Relaxed structures: amorphous SiO2/HfO2 with an oxide layer of 75% Ti and 25% Zr

Each slab has the added oxide between SiO2 below and HfO2 above. Learned potentials melted, quenched and relaxed it. DFT then relaxed only its middle, for up to 12 steps.

A slab (Hf24O112Si24Ti6Zr2), relaxed in r2SCAN:
168
Lattice="10.5 0 0 0 10.5 0 0 0 29" pbc="T T F"
O 8.124 0.929 5.221
O 9.106 3.44 5.421
O 7.974 6.078 5.364
O 7.489 8.835 5.438
O 5.513 0.102 5.534
O 0.269 1.223 5.493
Si 9.298 1.867 5.859
Si 7.098 10.354 5.882
O 2.879 0.58 6.033
O 4.642 2.486 6.125
Si 8.251 4.642 6.143
Si 7.268 7.373 6.118
O 5.643 7.14 6.158
O 6.774 4.021 6.343
O 1.047 9.253 6.297
Si 1.318 0.357 6.413
Si 4.408 0.924 6.417
O 4.247 4.987 6.38
O 2.831 7.26 6.477
Si 5.257 3.793 6.812
Si 4.265 6.544 6.8
Si 1.547 7.996 7.204
O 7.22 0.104 7.494
O 9.171 1.807 7.479
O 9.016 5.047 7.532
O 0.276 7.023 7.486
O 8.074 7.434 7.552
O 4.71 0.629 8.007
O 1.049 0.831 7.95
Si 9.333 6.546 8.106
O 5.75 8.758 8.311
O 5.366 3.629 8.424
O 4.401 6.579 8.422
Si 6.03 10.327 8.548
Si 10.263 1.562 8.631
O 2.059 8.61 8.611
O 2.837 3.448 8.984
O 0.226 3.059 9.087
Si 5.019 7.744 9.386
Si 4.339 3.428 9.681
O 9.387 6.57 9.694
O 9.947 0.659 9.923
O 6.467 0.216 10.038
Si 1.541 3.238 9.996
Si 2.339 8.58 10.162
O 3.95 8.593 10.285
O 4.736 2.076 10.499
O 5.921 7.101 10.569
O 1.737 7.174 10.61
O 1.541 4.542 10.908
O 1.689 9.846 10.885
O 1.524 1.919 10.978
O 8.573 4.383 10.96
O 4.329 4.5 10.963
Si 0.626 0.549 11.059
Si 9.127 5.901 11.123
Si 5.93 1.221 11.196
O 7.126 2.236 11.649
Si 1.426 5.976 11.612
O 8.103 6.784 11.986
Si 7.736 3.641 12.143
O 10.402 6.044 12.06
Ti 6.392 6.866 12.308
O 10.293 0.25 12.388
O 6.435 4.662 12.382
O 5.452 0.347 12.457
Si 4.796 4.477 12.532
O 2.415 6.142 12.828
O 4.741 5.99 13.309
O 6.476 8.255 13.424
O 4.282 3.304 13.47
O 8.571 3.659 13.495
O 1.093 8.649 13.637
Si 10.424 9.811 13.707
Si 3.368 6.762 13.963
O 3.791 8.362 14.044
O 8.976 9.144 14.001
Hf 5.554 9.915 14.171
O 0.144 5.45 14.623
O 0.741 0.282 14.759
O 7.92 6.163 14.803
O 3.923 0.491 14.949
Hf 2.313 9.637 14.938
O 6.795 0.701 14.986
Ti 9.079 4.707 14.988
Ti 8.051 7.957 15.099
Ti 4.145 2.5 15.206
O 2.726 6.309 15.344
O 2.674 3.139 15.934
O 8.939 2.961 15.998
O 5.566 3.204 16.013
O 6.516 8.631 16.053
Ti 7.984 1.251 16.23
Zr 0.81 6.519 16.159
O 9.472 7.891 16.292
O 9.287 0.132 16.378
O 1.868 8.507 16.485
O 9.637 5.167 16.88
O 1.52 5.442 17.718
O 4.118 2.078 17.813
O 7.523 2.296 17.804
Ti 9.137 3.621 17.763
Hf 2.437 3.471 17.92
Hf 9.386 9.27 17.926
O 7.459 10.393 17.902
Hf 5.756 3.454 18.049
O 4.13 4.712 18.035
O 7.412 4.762 18.047
O 4.104 9.736 18.041
O 0.426 2.946 18.056
Hf 6.038 8.929 18.085
O 0.672 10.418 18.175
Zr 2.15 8.98 18.473
O 0.282 7.817 18.584
O 7.909 7.947 18.68
O 5.542 7.18 18.905
Hf 4.109 0.899 19.461
O 2.349 2.133 19.536
Hf 0.779 6.108 19.505
Hf 7.486 6.135 19.459
Hf 7.566 1.109 19.579
Hf 0.447 1.37 19.554
Hf 4.084 5.976 19.573
O 2.587 7.349 19.565
O 5.796 2.175 19.696
O 9.166 2.388 19.659
O 9.397 5.326 19.848
O 5.887 10.09 19.946
O 9.283 10.261 19.912
O 2.332 4.802 20.029
O 5.843 4.915 20.056
O 2.448 10.174 20.072
O 4.107 0.851 21.648
O 0.608 0.843 21.651
O 7.608 0.851 21.65
O 0.611 6.093 21.655
O 4.108 6.102 21.653
O 7.607 6.103 21.655
O 0.61 3.568 21.846
O 4.109 3.576 21.849
O 7.612 3.577 21.843
O 0.608 8.817 21.837
O 7.607 8.824 21.849
O 4.109 8.824 21.85
Hf 2.358 4.689 22.138
Hf 5.86 4.693 22.134
Hf 9.362 4.691 22.137
Hf 2.357 9.938 22.13
Hf 5.858 9.941 22.136
Hf 9.359 9.94 22.131
Hf 0.608 2.1 23.236
Hf 4.107 2.103 23.234
Hf 7.609 2.107 23.233
Hf 0.608 7.355 23.235
Hf 4.108 7.353 23.239
Hf 7.608 7.356 23.24
O 2.357 0.808 23.602
O 5.855 0.813 23.605
O 9.357 0.81 23.603
O 2.361 6.06 23.609
O 5.856 6.062 23.608
O 9.359 6.062 23.608
O 2.356 3.25 23.666
O 5.861 3.253 23.658
O 9.359 3.252 23.663
O 2.353 8.502 23.661
O 5.859 8.504 23.667
O 9.362 8.504 23.659

A slab (Hf24O112Si24Ti6Zr2), relaxed in r2SCAN:
168
Lattice="10.5 0 0 0 10.5 0 0 0 29" pbc="T T F"
O 7.371 4.934 5.287
O 4.651 5.591 5.259
O 1.428 1.684 5.534
O 9.384 2.866 5.529
O 2.756 3.813 5.495
O 6.246 7.569 5.474
O 9.777 0.232 5.799
Si 6.162 5.963 5.776
O 4.251 1.66 5.961
Si 10.389 1.69 6.103
O 6.855 2.518 6.139
Si 8.045 3.649 6.115
Si 3.29 5.213 6.078
O 2.093 6.323 6.09
O 6.211 10.37 6.1
Si 2.782 2.344 6.183
O 8.3 8.687 6.247
O 0.492 8.458 6.437
Si 6.706 8.83 6.42
Si 5.757 1.38 6.574
Si 9.676 9.382 6.683
Si 1.117 7.121 7.129
O 6.214 5.723 7.382
O 8.59 4.231 7.555
O 3.717 4.89 7.608
O 10.267 6.33 7.615
O 10.495 1.789 7.734
O 2.528 2.356 7.802
O 6.161 8.542 7.917
O 5.701 1.542 8.187
O 9.468 9.701 8.253
O 0.676 4.146 8.419
Si 9.78 4.975 8.381
Si 5.046 5.304 8.414
O 2.06 7.514 8.4
Si 1.121 2.605 8.576
O 5.607 4.072 9.244
O 4.742 6.657 9.251
Si 5.973 7.733 9.311
Si 5.498 2.488 9.446
O 7.224 6.773 9.563
Si 9.918 9.376 9.808
O 9.292 5.308 9.885
Si 1.997 7.812 10
O 1.128 2.085 10.082
O 1.008 9.126 10.063
O 4.064 2.264 10.165
O 9.355 7.949 10.243
O 6.714 2.076 10.424
Si 8.521 6.609 10.475
O 5.788 8.697 10.601
O 1.705 6.385 10.735
O 3.283 8.286 10.823
O 9.376 10.487 10.879
O 4.189 0.062 11.463
Si 4.502 9.008 11.549
Si 3.913 1.595 11.626
Si 1.147 2.542 11.633
O 1.153 4.128 11.77
Si 6.729 2.385 11.998
Si 2.108 5.417 11.995
O 8.182 6.534 12.033
Si 9.273 0.746 12.313
O 2.5 1.934 12.289
O 3.636 4.895 12.267
O 10.359 1.937 12.369
O 6.836 3.925 12.416
O 5.145 2.199 12.524
O 7.805 1.377 12.606
O 4.688 8.681 13.125
Ti 5.168 4.299 13.251
O 1.595 6.181 13.324
O 9.521 10.35 13.64
O 7.302 8.875 13.727
O 5.939 5.838 13.84
Zr 7.805 6.699 13.918
O 9.51 5.656 14.273
Ti 0.541 7.054 14.49
O 1.549 8.596 14.611
Si 8.573 9.454 14.6
Ti 5.535 9.247 14.66
O 5.578 0.508 14.846
O 5.173 3.457 14.835
O 9.363 8.035 14.793
O 2.818 0.931 15.191
O 3.854 5.852 15.587
O 6.296 7.549 15.619
O 0.796 3.676 15.675
Ti 2.319 9.708 15.769
O 7.492 4.982 15.915
Ti 5.683 5.896 15.855
O 0.798 6.198 16.046
O 7.995 9.98 15.993
Hf 9.653 4.796 16.094
O 4.185 9.17 16.067
Hf 4.789 1.919 16.154
Ti 2.424 4.963 16.226
O 3.183 3.256 16.449
O 0.715 0.101 16.488
Zr 1.547 1.984 16.459
O 5.989 2.95 17.538
O 9.08 3.263 17.471
O 2.216 9.033 17.598
O 5.741 0.497 17.695
O 3.19 1.022 17.672
O 5.79 5.724 17.757
O 9.142 5.784 17.761
O 2.396 5.391 17.896
Hf 7.386 4.381 18.044
Hf 7.54 9.858 17.986
O 9.258 0.576 18.11
Hf 4.19 9.54 18.163
Hf 0.334 9.616 18.333
O 0.996 2.515 18.497
O 6.084 8.514 18.462
O 9.011 8.531 18.491
Hf 9.531 2.113 19.179
O 3.828 7.929 19.318
Hf 5.908 1.798 19.401
Hf 9.508 6.75 19.429
O 0.741 7.904 19.374
Hf 2.656 1.765 19.509
Hf 2.306 6.558 19.468
Hf 5.579 6.79 19.453
O 7.641 2.971 19.575
O 4.21 2.845 19.687
O 7.339 0.274 19.843
O 7.522 5.788 19.796
O 4.096 0.216 19.899
O 0.733 0.329 19.854
O 0.53 5.465 19.955
O 4.078 5.564 19.999
O 5.828 1.484 21.55
O 9.337 1.487 21.548
O 9.335 6.738 21.549
O 2.333 1.486 21.556
O 2.334 6.734 21.552
O 5.831 6.735 21.552
O 2.332 4.212 21.746
O 5.829 4.213 21.741
O 9.331 4.215 21.742
O 2.334 9.461 21.744
O 5.83 9.463 21.748
O 9.334 9.467 21.744
Hf 0.585 0.083 22.037
Hf 4.081 0.082 22.041
Hf 7.582 0.081 22.035
Hf 0.581 5.332 22.035
Hf 4.08 5.333 22.037
Hf 7.58 5.332 22.035
Hf 2.331 2.748 23.137
Hf 5.83 2.747 23.131
Hf 9.331 2.746 23.13
Hf 2.332 7.997 23.135
Hf 5.831 7.996 23.136
Hf 9.333 7.999 23.132
O 0.582 1.458 23.507
O 4.083 1.458 23.51
O 7.582 1.457 23.501
O 0.582 6.709 23.504
O 4.081 6.707 23.507
O 7.583 6.708 23.504
O 0.579 3.898 23.561
O 4.081 3.9 23.563
O 7.578 3.897 23.557
O 4.08 9.149 23.568
O 7.582 9.148 23.561
O 0.582 9.15 23.561

A slab (Hf24O112Si24Ti6Zr2), relaxed in r2SCAN:
168
Lattice="10.5 0 0 0 10.5 0 0 0 29" pbc="T T F"
O 0.847 8.879 5.221
O 0.932 1.259 5.437
O 0.265 6.257 5.548
O 2.784 7.264 5.564
Si 1.23 7.497 5.992
O 1.045 3.868 6.142
Si 0.783 10.255 6.073
O 8.918 4.305 6.211
O 5.348 8.243 6.174
O 4.71 5.647 6.301
Si 4.135 7.156 6.421
Si 10.377 4.962 6.455
Si 1.398 2.364 6.566
O 9.794 10.191 6.669
O 8.168 1.87 6.792
O 2.973 2.084 6.868
O 4.761 0.127 6.958
O 6.418 3.913 6.989
O 2.071 10.156 7.091
Si 7.937 3.423 7.165
Si 5.804 9.42 7.242
O 7.31 9.97 7.174
Si 8.584 0.428 7.416
Si 3.33 0.616 7.497
Si 5.347 4.935 7.617
O 1.03 7.616 7.621
O 0.608 2.029 7.947
O 10.328 5.417 8.018
O 3.703 7.353 7.98
O 4.253 4.157 8.526
O 5.888 6.121 8.639
O 8.192 3.64 8.739
O 5.713 8.797 8.746
Si 0.256 6.779 8.786
O 9.165 0.664 8.938
Si 4.938 7.411 9.036
O 3.46 0.611 9.105
Si 0.001 1.485 9.34
O 9.371 7.557 9.256
Si 4.068 3.58 10.028
O 1.238 6.697 10.086
O 1.09 0.63 10.158
Si 8.753 3.549 10.247
O 5.348 2.645 10.324
O 10.128 2.729 10.276
Si 2.631 1.071 10.401
O 2.747 2.701 10.357
O 4.627 7.316 10.613
Si 9.026 8.261 10.691
O 7.915 9.432 10.72
O 9.052 5.007 10.855
O 4.01 4.811 11.086
O 7.732 2.878 11.298
O 6.525 5.534 11.257
O 10.48 8.656 11.282
Si 5.007 6.024 11.499
Si 1.126 7.523 11.502
Si 6.255 2.337 11.623
O 3.205 0.38 11.744
O 6.363 0.762 11.826
O 8.418 7.266 11.818
Si 8.015 5.728 11.862
O 2.43 8.348 11.995
Si 7.337 10.024 12.139
O 0.715 6.459 12.67
Si 2.609 9.773 12.794
O 5.577 3.047 12.923
O 6.374 9.014 12.982
O 8.658 10.448 12.981
O 4.838 6.143 13.107
O 1.182 10.318 13.295
O 8.074 5.219 13.388
Ti 4.814 4.429 13.852
O 3.597 9.496 14.097
Ti 10.043 10.431 14.152
O 10.065 8.42 14.345
Ti 0.295 6.825 14.408
O 10.073 1.67 14.689
O 3.226 4.512 14.685
Ti 5.683 8.735 14.652
O 7.145 7.524 15.144
Zr 7.753 5.305 15.326
O 1.811 7.085 15.342
O 5.731 4.795 15.367
O 8.373 3.478 15.724
O 9.472 6.414 15.703
O 4.479 7.638 15.724
O 6.08 10.05 15.745
O 8.929 10.059 15.748
Si 9.753 2.669 15.879
Ti 8.686 8.329 15.894
Ti 2.875 9.249 15.945
Zr 3.402 5.965 16.017
O 1.258 10.071 16.02
O 0.471 3.686 16.106
O 3.739 10.36 16.974
O 9.739 1.867 17.43
O 2.559 8.125 17.537
O 7.769 8.185 17.535
Hf 5.728 0.304 17.644
O 2.109 5.391 17.619
O 7.283 5.35 17.588
O 7.041 1.955 17.654
O 4.682 5.457 17.709
Hf 0.664 0.208 17.835
O 1.766 1.902 17.843
O 4.585 2.133 17.759
O 10.237 8.743 17.792
O 10.113 5.431 18.041
Hf 5.981 3.637 18.076
Hf 0.804 3.705 18.085
Hf 0.843 7.064 18.232
Hf 6.111 7.059 18.175
O 5.294 8.839 18.181
O 7.401 10.461 19.071
Hf 3.244 1.779 19.233
Hf 8.452 1.779 19.168
Hf 3.521 8.862 19.234
O 2.103 10.372 19.246
Hf 8.6 5.33 19.322
Hf 8.672 8.835 19.252
Hf 3.373 5.366 19.359
O 7.439 3.609 19.488
O 2.271 3.656 19.542
O 9.885 0.172 19.591
O 4.627 0.219 19.672
O 9.948 3.466 19.661
O 4.805 3.743 19.734
O 7.419 7.028 19.674
O 2.167 7.055 19.711
O 4.725 7.013 19.752
O 9.961 7.16 19.791
O 3.561 1.858 21.39
O 8.808 1.856 21.387
O 3.556 5.35 21.392
O 8.806 5.35 21.394
O 3.559 8.849 21.393
O 8.808 8.847 21.392
O 0.834 1.853 21.587
O 6.085 1.851 21.582
O 0.831 5.351 21.595
O 6.083 5.35 21.589
O 0.834 8.849 21.59
O 6.084 8.85 21.587
Hf 4.972 0.101 21.876
Hf 10.222 0.101 21.874
Hf 4.968 3.6 21.875
Hf 10.219 3.601 21.879
Hf 4.969 7.098 21.876
Hf 10.219 7.1 21.882
Hf 2.306 1.852 22.974
Hf 7.556 1.852 22.971
Hf 2.305 5.349 22.979
Hf 7.554 5.349 22.977
Hf 2.305 8.849 22.977
Hf 7.554 8.849 22.975
O 3.599 0.103 23.346
O 8.848 0.103 23.341
O 3.597 3.6 23.349
O 3.596 7.1 23.347
O 1.159 0.102 23.4
O 6.409 0.103 23.4
O 1.156 3.599 23.406
O 6.406 3.599 23.4
O 8.848 3.6 23.351
O 1.156 7.103 23.41
O 6.406 7.101 23.403
O 8.846 7.101 23.352
